Relaxed crystal structures

YFeGe2O7 (C2/m), relaxed in r2SCAN+U:
{"group": "C2/m", "cell": {"a": 10.771, "b": 8.51, "c": 6.712, "beta": 117.62}, "sites": [["Y", "4g", 0, 0.2113, 0], ["Fe", "4h", 0, 0.3034, 0.5], ["Ge", "4i", 0.2208, 0, 0.5158], ["Ge", "4i", 0.3004, 0, 0.0705], ["O", "4i", 0.1302, 0, 0.0296], ["O", "4i", 0.3163, 0, 0.814], ["O", "4i", 0.3674, 0, 0.4641], ["O", "8j", 0.1121, 0.3218, 0.8298], ["O", "8j", 0.1123, 0.1651, 0.4034]]}

Cd2FeSbO6 (R3), relaxed in r2SCAN+U:
{"group": "R3", "cell": {"a": 5.355, "c": 14.949}, "sites": [["Cd", "3a", 0, 0, 0], ["Cd", "3a", 0, 0, 0.2687], ["Fe", "3a", 0, 0, 0.4789], ["Sb", "3a", 0, 0, 0.7892], ["O", "9b", 0.0103, 0.623, 0.0563], ["O", "9b", 0.0544, 0.3557, 0.5394]]}

Li5Ni2Fe5O12 (C2), relaxed in r2SCAN+U:
{"group": "C2", "cell": {"a": 5.125, "b": 8.803, "c": 9.715, "beta": 100.05}, "sites": [["Li", "2a", 0, 0, 0], ["Li", "4c", 0.236, 0.8336, 0.2378], ["Li", "4c", 0.2481, 0.5056, 0.2395], ["Ni", "2a", 0, 0.6712, 0], ["Ni", "2b", 0, 0.1673, 0.5], ["Fe", "2a", 0, 0.3455, 0], ["Fe", "2b", 0, 0.4965, 0.5], ["Fe", "2b", 0, 0.8358, 0.5], ["Fe", "4c", 0.2396, 0.1629, 0.2368], ["O", "4c", 0.1071, 0.6668, 0.3786], ["O", "4c", 0.1146, 0.1762, 0.8732], ["O", "4c", 0.1262, 0.5049, 0.8764], ["O", "4c", 0.135, 0.0026, 0.38], ["O", "4c", 0.1382, 0.3333, 0.384], ["O", "4c", 0.1429, 0.8284, 0.8756]]}

Li5Ni2Fe5O12 (Cm), relaxed in r2SCAN+U:
{"group": "Cm", "cell": {"a": 9.454, "b": 4.096, "c": 11.786, "beta": 110.18}, "sites": [["Li", "2a", 0, 0, 0], ["Li", "2a", 0.3351, 0, 0.0838], ["Fe", "2a", 0.6603, 0, 0.1675], ["Fe", "2a", -0.0056, 0, 0.2514], ["Li", "2a", 0.3277, 0, 0.3334], ["Li", "2a", 0.656, 0, 0.4165], ["Fe", "2a", -0.0121, 0, 0.4993], ["Fe", "2a", 0.3173, 0, 0.5851], ["Li", "2a", 0.6572, 0, 0.6726], ["Ni", "2a", -0.0063, 0, 0.7547], ["Ni", "2a", 0.3312, 0, 0.8392], ["Fe", "2a", 0.6717, 0, 0.9229], ["O", "2a", 0.5126, 0, 1.0011], ["O", "2a", 0.8223, 0, 0.0914], ["O", "2a", 0.153, 0, 0.1768], ["O", "2a", 0.5042, 0, 0.2485], ["O", "2a", 0.8363, 0, 0.3307], ["O", "2a", 0.1478, 0, 0.4252], ["O", "2a", 0.475, 0, 0.5062], ["O", "2a", 0.8311, 0, 0.584], ["O", "2a", 0.1589, 0, 0.6623], ["O", "2a", 0.4887, 0, 0.754], ["O", "2a", 0.8242, 0, 0.8392], ["O", "2a", 0.1668, 0, 0.9155]]}

MgFe2O4 (P4122), relaxed in r2SCAN+U:
{"group": "P4_122", "cell": {"a": 5.926, "c": 8.375}, "sites": [["Mg", "4a", 0, 0.2476, 0], ["Fe", "4b", 0.5, 0.2443, 0], ["Fe", "4c", 0.2502, 0.2502, 0.375], ["O", "8d", 0.0137, 0.2563, 0.7525], ["O", "8d", 0.2556, 0.4891, 0.9913]]}

MgFeCrO4 (P4122), relaxed in r2SCANh:
{"group": "P4_122", "cell": {"a": 5.869, "c": 8.291}, "sites": [["Mg", "4a", 0, 0.2481, 0], ["Cr", "4b", 0.5, 0.2478, 0], ["Fe", "4c", 0.2515, 0.2515, 0.375], ["O", "8d", 0.0159, 0.2598, 0.7512], ["O", "8d", 0.259, 0.487, 0.9881]]}
